Relaxed surfaces of Hg2BF7 (R-3m)

Miller indices refer to the conventional cell with roughly a = 7.5 Å, c = 18.8 Å. A slab's termination, or an adsorbate's site, needn't be the most stable one. Unless it was free, the lattice is the bulk crystal's, which may come from another functional.

A (0001) slab (4 B, 28 F and 8 Hg atoms), relaxed in r2SCAN+rVV10 with the first 16 atoms held:
40
Lattice="7.5565 0 0 -3.7783 6.5441 0 0 0 28.1456" pbc="T T F"
F 0 2.027 11.652
F -2.023 5.531 11.652
F 2.023 5.531 11.652
F 3.778 0.877 12.89
F 2.648 2.834 12.89
F 4.908 2.834 12.89
B 3.778 2.181 13.405
F 0 4.363 13.367
B 0 4.363 14.74
F 3.778 2.181 14.778
F -1.13 3.71 15.256
F 1.13 3.71 15.256
F 0 5.668 15.256
F 1.755 1.013 16.493
F 5.801 1.013 16.493
F 3.778 4.517 16.493
F 0 0 7.135
B 0 0 8.469
F 0 1.314 9.035
F -2.641 5.887 9.035
F 2.641 5.887 9.035
F 3.778 0.08 10.186
F 1.958 3.232 10.186
F 5.598 3.232 10.186
Hg 1.887 1.089 10.885
Hg 5.67 1.089 10.885
Hg 3.778 4.366 10.885
Hg 0 4.363 10.99
Hg 3.778 2.181 17.155
Hg 0 2.179 17.261
Hg -1.892 5.455 17.261
Hg 1.892 5.455 17.261
F -1.82 3.312 17.959
F 1.82 3.312 17.959
F 0 6.465 17.959
F 1.138 0.657 19.111
F 6.419 0.657 19.111
F 3.778 5.231 19.111
B 0 0 19.677
F 0 0 21.011

A (11-23) slab (8 B, 56 F and 16 Hg atoms), relaxed in r2SCAN+rVV10 with the first 27 atoms held:
80
Lattice="7.6608 0 0 3.7268 12.5464 0 0 0 27.9518" pbc="T T F"
F 6.604 0.153 11.918
Hg 7.868 2.214 12.293
F 7.123 7.667 12.25
Hg 9.731 8.487 12.293
F 4.679 9.307 12.335
F 1.471 4.275 12.667
F 4.679 11.349 13.304
F 8.6 10.042 13.423
F 2.215 1.618 13.55
F 4.511 1.616 13.552
B 4.731 9.973 13.569
F 6.604 3.808 13.653
Hg 7.868 5.627 13.913
Hg 9.731 11.901 13.913
F 9.132 7.447 14.173
B 3.344 1.282 14.256
F 3.564 9.638 14.273
F 5.86 9.637 14.276
F 7.136 1.213 14.402
F 7.123 12.452 14.521
F 6.604 6.979 15.158
F 3.396 1.947 15.49
Hg 6.005 2.768 15.533
Hg 7.868 9.041 15.533
F 8.613 3.588 15.575
F 9.132 11.102 15.907
F 8.613 5.629 16.544
F 5.126 11.399 6.634
F 1.471 1.077 7.277
B 5.053 12.257 7.656
F 3.872 12.142 8.412
F 6.165 12.064 8.598
F 3.037 6.413 8.778
F 4.776 2.426 8.859
Hg 2.628 1.68 9.271
Hg 4.011 8.072 9.273
F 5.062 9.771 9.499
F 1.532 3.448 9.934
F 4.892 4.466 9.914
B 5.08 3.113 10.089
F 6.246 7.268 10.144
F 6.374 2.791 10.47
F 8.497 7.102 10.526
F 10.169 9.747 10.553
Hg 2.512 5.138 10.745
Hg 4.081 11.355 10.735
F 1.385 0.799 10.971
F 4.126 2.633 11.018
B 7.182 6.896 11.076
F 7.074 5.551 11.421
F 3.462 6.845 11.552
F 4.919 4.402 16.527
F 9.986 8.445 16.537
B 8.705 4.243 16.806
F 6.631 10.571 16.905
Hg 7.804 12.479 17.049
Hg 6.192 6.087 17.242
F 5.545 1.661 17.413
F 2.216 3.962 17.462
F 7.578 3.88 17.574
F 4.103 7.44 17.597
F 7.085 8.042 17.632
B 3.059 8.423 17.712
F 3.691 9.661 17.923
F 3.006 1.407 18.275
Hg 4.199 3.261 18.69
F 9.929 8.062 18.789
Hg 5.942 9.605 18.841
F 5.455 5.006 19.103
F 8.204 11.287 19.265
F 2.872 4.821 20.102
F 5.366 11.411 20.126
Hg 3.829 6.554 20.196
F 4.932 8.216 20.361
F 7.745 9.373 20.422
Hg 2.785 0.468 20.528
F 9.861 10.275 20.537
B 8.542 10.541 20.484
F 3.857 2.131 20.804
F 8.106 11.341 21.548

A (02-21) slab (8 B, 56 F and 16 Hg atoms), relaxed in r2SCAN+rVV10 with the first 30 atoms held:
80
Lattice="7.5565 0 0 -3.7783 12.7819 0 0 0 26.5763" pbc="T T F"
B 3.778 9.022 11.025
F 0 4.491 11.13
F 3.778 10.375 11.259
Hg 0 0 11.676
Hg 3.778 0 11.676
Hg -1.889 6.391 11.676
Hg 1.889 6.391 11.676
F 0 2.407 12.093
F 3.778 8.291 12.223
B 0 3.76 12.327
F 3.778 5.514 12.474
F -1.755 11.865 12.703
F 1.755 11.865 12.703
F -1.13 4.157 13.058
F 1.13 4.157 13.058
F 2.648 1.676 13.518
F 4.908 1.676 13.518
F -1.755 6.749 13.874
F 1.755 6.749 13.874
F 0 0.319 14.102
B 3.778 2.072 14.249
F 3.778 10.323 14.354
F 3.778 3.425 14.483
Hg 0 5.833 14.9
Hg 3.778 5.833 14.9
Hg -1.889 12.223 14.9
Hg 1.889 12.223 14.9
F 3.778 8.24 15.317
F 3.778 1.342 15.447
B 3.778 9.593 15.551
F 1.148 2.608 6.993
F 6.408 2.608 6.993
F -1.85 7.455 7.492
F 1.85 7.455 7.492
F 0 11.749 7.649
B 0 3.094 7.657
F 0 4.465 7.72
F 3.778 12.522 8.181
Hg 3.778 7.049 8.338
Hg 1.882 0.71 8.377
Hg 5.674 0.71 8.377
F 3.778 1.641 8.463
F 0 9.583 8.458
Hg 0 6.927 8.59
B 0 10.898 8.806
F 0 2.497 8.95
F 2.104 5.931 9.559
F 5.453 5.931 9.559
F -1.139 11.257 9.56
F 1.139 11.257 9.56
F 2.642 8.635 10.281
F 4.914 8.635 10.281
F 1.887 0.804 10.702
F 5.67 0.804 10.702
F 0 7.36 10.901
F 0 11.254 15.675
F 1.891 5.029 15.875
F 5.665 5.029 15.875
F -2.642 9.979 16.295
F 2.642 9.979 16.295
F -1.139 7.357 17.017
F 1.139 7.357 17.017
F -2.104 12.683 17.017
F 2.104 12.683 17.017
F 3.778 3.336 17.627
B 0 7.716 17.77
Hg 0 11.688 17.986
F 0 4.191 18.113
F 0 9.032 18.119
Hg 1.896 5.123 18.199
Hg 5.66 5.123 18.199
Hg 3.778 11.565 18.238
F 3.778 6.092 18.395
F 3.778 1.368 18.857
B 3.778 2.739 18.92
F 0 6.866 18.927
F -1.85 11.159 19.085
F 1.85 11.159 19.085
F 2.63 3.224 19.584
F 4.927 3.224 19.584

A (01-15) slab (8 B, 56 F and 16 Hg atoms), relaxed in r2SCAN+rVV10 with the first 50 atoms held:
80
Lattice="7.5565 0 0 3.7783 12.5942 0 0 0 29.5412" pbc="T T F"
F 7.557 10.223 11.325
Hg 3.778 1.26 11.499
Hg 7.557 1.26 11.499
F 1.755 2.635 11.545
F 5.801 2.635 11.545
B 3.778 6.278 11.466
B 7.557 8.835 11.531
F 5.534 12.478 11.452
F 9.579 12.478 11.452
F 3.778 4.891 11.672
F 6.426 8.528 12.304
F 8.687 8.528 12.304
F 3.778 6.965 12.655
F 3.778 9.845 12.972
Hg 5.667 11.02 13.135
Hg 9.446 11.02 13.135
F 7.557 12.195 13.297
F 3.778 2.481 13.614
F 1.13 0.918 13.965
F 6.426 0.918 13.965
F 3.778 4.555 14.597
B 7.557 0.611 14.738
F 5.801 6.811 14.724
F 9.312 6.811 14.724
B 3.778 3.168 14.803
Hg 3.778 8.186 14.771
Hg 7.557 8.186 14.771
F 5.801 9.562 14.817
F 9.312 9.562 14.817
F 3.778 11.817 14.944
F 2.648 2.86 15.576
F 4.908 2.86 15.576
F 7.557 1.298 15.927
F 7.557 4.178 16.244
Hg 1.889 5.353 16.407
Hg 5.667 5.353 16.407
F 3.778 6.528 16.569
F 3.778 9.408 16.886
F 6.426 7.845 17.237
F 8.687 7.845 17.237
F 3.778 11.482 17.869
F 2.023 1.143 17.996
F 5.534 1.143 17.996
Hg 3.778 2.519 18.043
Hg 7.557 2.519 18.043
B 7.557 7.538 18.01
F 2.023 3.895 18.089
F 5.534 3.895 18.089
B 3.778 10.094 18.076
F 7.557 6.15 18.216
F 7.557 1.155 7.138
F 5.741 7.831 7.984
F 9.372 7.831 7.984
F 7.557 3.244 8.119
F 2.167 5.292 8.218
F 5.389 5.292 8.218
B 7.557 1.83 8.296
Hg 3.778 7.08 8.298
Hg 7.557 6.645 8.481
F 1.135 1.536 9.112
F 6.422 1.536 9.112
F 3.778 2.494 9.691
Hg 1.959 3.947 9.829
Hg 5.597 3.947 9.829
F 7.557 5.159 10.161
F 7.557 8.172 10.33
F 2.645 6.598 10.683
F 4.911 6.598 10.683
F 4.925 9.805 18.841
F 10.188 9.805 18.841
F 7.557 11.375 18.831
F 7.557 8.213 19.188
Hg 5.684 12.012 19.577
Hg 9.429 12.012 19.577
F 7.557 0.092 20.296
F 2.639 1.841 20.508
F 4.918 1.841 20.508
F 3.778 0.016 21.276
B 3.778 1.468 21.268
F 3.778 1.968 22.509

A (01-15) slab (8 B, 56 F and 16 Hg atoms), relaxed in r2SCAN+rVV10 with the first 30 atoms held:
80
Lattice="7.5565 0 0 3.7783 12.5942 0 0 0 27.2284" pbc="T T F"
F 7.557 3.296 11.805
F 2.023 5.551 11.931
F 5.534 5.551 11.931
B 7.557 11.946 11.945
B 7.557 1.908 12.011
Hg 3.778 6.927 11.978
Hg 7.557 6.927 11.978
F 5.534 8.302 12.025
F 9.579 8.302 12.025
F 7.557 10.558 12.152
F 1.13 1.601 12.783
F 6.426 1.601 12.783
F 3.778 0.038 13.135
F 3.778 2.918 13.452
Hg 1.889 4.093 13.614
Hg 5.667 4.093 13.614
F 7.557 5.268 13.777
F 7.557 8.148 14.094
F 2.648 6.586 14.445
F 4.908 6.586 14.445
F 7.557 10.223 15.077
B 3.778 6.278 15.217
F 5.534 12.478 15.204
F 9.579 12.478 15.204
Hg 3.778 1.26 15.25
Hg 7.557 1.26 15.25
F 1.755 2.635 15.297
F 5.801 2.635 15.297
B 7.557 8.835 15.283
F 3.778 4.891 15.424
F 4.38 3.737 6.594
F 3.572 6.935 7.59
F 8.289 5.083 7.747
Hg 3.129 3.978 8.044
F 1.165 1.421 8.201
F 5.866 11.266 8.544
Hg 7.088 0.33 8.566
F 9.36 11.564 8.568
Hg 3.326 0.271 8.729
F 5.42 7.71 8.742
F 4.673 1.729 8.783
B 4.137 7.166 8.799
B 7.948 4.705 9.023
F 6.987 3.766 9.106
F 1.706 4.085 9.551
F 4.14 5.981 9.576
F 3.362 8.125 9.571
F 7.719 5.816 9.839
F 7.62 8.733 10.139
Hg 5.647 9.734 10.265
Hg 9.397 9.943 10.424
F 3.783 10.859 10.401
F 7.57 1.208 10.826
F 6.411 12.246 11.172
F 8.696 12.258 11.171
F 6.411 8.534 16.057
F 8.696 8.523 16.057
F 3.792 6.978 16.403
F 3.783 9.922 16.827
Hg 9.397 10.838 16.805
Hg 5.647 11.046 16.963
F 7.62 12.047 17.089
F 3.941 2.37 17.39
F 7.14 0.061 17.658
F 7.918 2.205 17.653
F 5.484 4.101 17.677
F 3.209 4.42 18.122
B 4.17 3.481 18.206
B 0.358 1.02 18.429
F 8.451 6.458 18.446
F 1.642 0.477 18.487
Hg 7.104 7.915 18.5
Hg 3.31 7.856 18.662
F 9.36 9.217 18.661
F 5.866 9.514 18.685
F 4.943 6.765 19.028
Hg 6.907 4.209 19.184
F 4.511 3.104 19.481
F 7.35 1.251 19.638
F 8.158 4.449 20.635

A (11-23) slab (8 B, 56 F and 16 Hg atoms), relaxed in r2SCAN+rVV10 with the first 29 atoms held:
80
Lattice="7.6608 0 0 3.7268 12.5464 0 0 0 26.4627" pbc="T T F"
Hg 7.661 3.413 10.918
Hg 9.524 9.687 10.918
F 8.925 5.233 11.178
F 3.357 7.424 11.279
F 5.653 7.423 11.281
B 6.864 11.615 11.262
F 10.656 11.545 11.408
F 6.916 10.238 11.527
F 6.397 4.765 12.164
Hg 5.797 0.554 12.538
Hg 7.661 6.827 12.538
F 6.916 12.28 12.496
F 0.745 1.374 12.581
F 8.925 8.888 12.913
F 8.406 3.415 13.55
F 4.666 2.108 13.669
B 0.797 2.039 13.815
F 2.008 6.23 13.795
F 4.304 6.229 13.798
F 6.397 8.42 13.898
Hg 5.797 3.967 14.158
Hg 7.661 10.24 14.158
F 8.925 12.06 14.418
F 1.926 1.704 14.521
F 7.291 1.705 14.519
B 3.137 5.895 14.502
F 6.929 5.826 14.648
F 3.189 4.518 14.767
F 6.397 11.592 15.403
F 4.418 2.587 6.823
F 7.215 3.82 6.913
F 1.076 0.808 7.221
F 5.71 5.511 7.25
Hg 1.813 2.635 7.588
F 2.416 7.588 7.562
Hg 3.723 9.104 7.672
F 4.892 10.684 7.743
B 6.496 4.581 7.798
F 5.96 1.356 7.976
B 4.938 2.256 8.042
F 2.489 4.518 8.013
F 5.602 3.593 8.579
F 7.324 5.068 8.826
F 10.042 10.716 8.949
F 3.979 1.988 8.968
Hg 3.745 12.425 9.2
Hg 2.008 6.234 9.347
F 4.471 6.982 9.359
F 0.921 1.848 9.688
F 4.464 9.097 10.232
F 8.429 7.807 10.405
F 5.744 11.948 10.534
B 4.525 7.732 10.563
F 8.044 11.945 10.558
F 6.131 1.83 10.807
Hg 4.041 1.019 15.611
F 3.163 6.556 15.745
Hg 5.756 7.361 15.766
F 8.269 7.999 16.064
F 5.264 3.251 16.186
F 4.28 8.984 16.25
F 8.769 10.192 16.438
F 7.733 0.329 16.812
F 2.898 2.238 16.963
B 8.265 9.026 17.022
Hg 4.947 10.835 17.149
Hg 3.742 4.326 17.375
F 6.898 9.234 17.373
F 5.264 6.089 17.498
F 5.589 0.784 17.592
B 6.893 0.421 17.968
F 8.98 8.682 18.152
F 2.642 5.907 18.432
Hg 3.614 7.697 18.491
F 10.62 11.708 18.557
F 7.438 1.379 18.822
F 5.954 12.017 18.815
F 4.533 9.401 18.983
Hg 2.434 1.421 19.154
F 2.931 3.311 19.492

A (0001) slab (6 B, 42 F and 12 Hg atoms), relaxed in r2SCAN+rVV10 with the first 24 atoms held:
60
Lattice="7.5565 0 0 -3.7783 6.5441 0 0 0 34.4428" pbc="T T F"
B 3.778 2.181 13.405
F 0 4.363 13.367
B 0 4.363 14.74
F 3.778 2.181 14.778
F -1.13 3.71 15.256
F 1.13 3.71 15.256
F 0 5.668 15.256
F 1.755 1.013 16.493
F 5.801 1.013 16.493
F 3.778 4.517 16.493
Hg 0 2.181 17.221
Hg 3.778 2.181 17.221
Hg -1.889 5.453 17.221
Hg 1.889 5.453 17.221
F -1.755 3.349 17.95
F 1.755 3.349 17.95
F 0 6.39 17.95
F 1.13 0.652 19.187
F 6.426 0.652 19.187
F 3.778 5.239 19.187
B 0 0 19.702
F 3.778 2.181 19.664
B 3.778 2.181 21.038
F 0 0 21.076
F 0 0 7.21
B 0 0 8.544
F 0 1.314 9.11
F -2.641 5.887 9.11
F 2.641 5.887 9.11
F 3.778 0.076 10.233
F 1.955 3.234 10.233
F 5.602 3.234 10.233
Hg 1.88 1.085 10.954
Hg 5.676 1.085 10.954
Hg 0 4.363 11.002
Hg 3.778 4.373 10.954
F 0 2.029 11.753
F -2.021 5.53 11.753
F 2.021 5.53 11.753
F 3.778 0.87 12.883
F 2.643 2.837 12.883
F 4.914 2.837 12.883
F 2.643 1.526 21.56
F 4.914 1.526 21.56
F 3.778 3.492 21.56
F 0 2.334 22.69
F -1.757 5.377 22.69
F 1.757 5.377 22.69
Hg 0 0 23.441
Hg -1.88 3.277 23.488
Hg 1.88 3.277 23.488
Hg 0 6.534 23.488
F 1.955 1.129 24.21
F 5.602 1.129 24.21
F 3.778 4.287 24.21
F 0 3.049 25.332
F -1.138 5.02 25.332
F 1.138 5.02 25.332
B 0 4.363 25.899
F 0 4.363 27.232
